Relaxed crystal structures

La4Lu (I4/m), relaxed in r2SCAN:
{"group": "I4/m", "cell": {"a": 8.316, "c": 5.196}, "sites": [["Lu", "2a", 0, 0, 0], ["La", "8h", 0.2057, 0.3954, 0]]}

La2LuTl (P4/mmm), relaxed in r2SCAN:
{"group": "P4/mmm", "cell": {"a": 4.858, "c": 5.165}, "sites": [["Tl", "1a", 0, 0, 0], ["Lu", "1c", 0.5, 0.5, 0], ["La", "2e", 0, 0.5, 0.5]]}

La4Lu (R-3m), relaxed in r2SCAN:
{"group": "R-3m", "cell": {"a": 3.732, "c": 45.078}, "sites": [["Lu", "3a", 0, 0, 0], ["La", "6c", 0, 0, 0.3972], ["La", "6c", 0, 0, 0.1332]]}

Lu3Al (Pm-3m), relaxed in r2SCAN:
{"group": "Pm-3m", "cell": {"a": 4.616}, "sites": [["Al", "1a", 0, 0, 0], ["Lu", "3c", 0, 0.5, 0.5]]}

La3Lu (I4/mmm), relaxed in r2SCAN:
{"group": "I4/mmm", "cell": {"a": 5.169, "c": 10.483}, "sites": [["Lu", "2a", 0, 0, 0], ["La", "2b", 0, 0, 0.5], ["La", "4d", 0, 0.5, 0.25]]}

La4Lu (Immm), relaxed in r2SCAN:
{"group": "Immm", "cell": {"a": 3.665, "b": 5.256, "c": 18.386}, "sites": [["Lu", "2a", 0, 0, 0], ["La", "4i", 0, 0, 0.197], ["La", "4i", 0, 0, 0.4034]]}
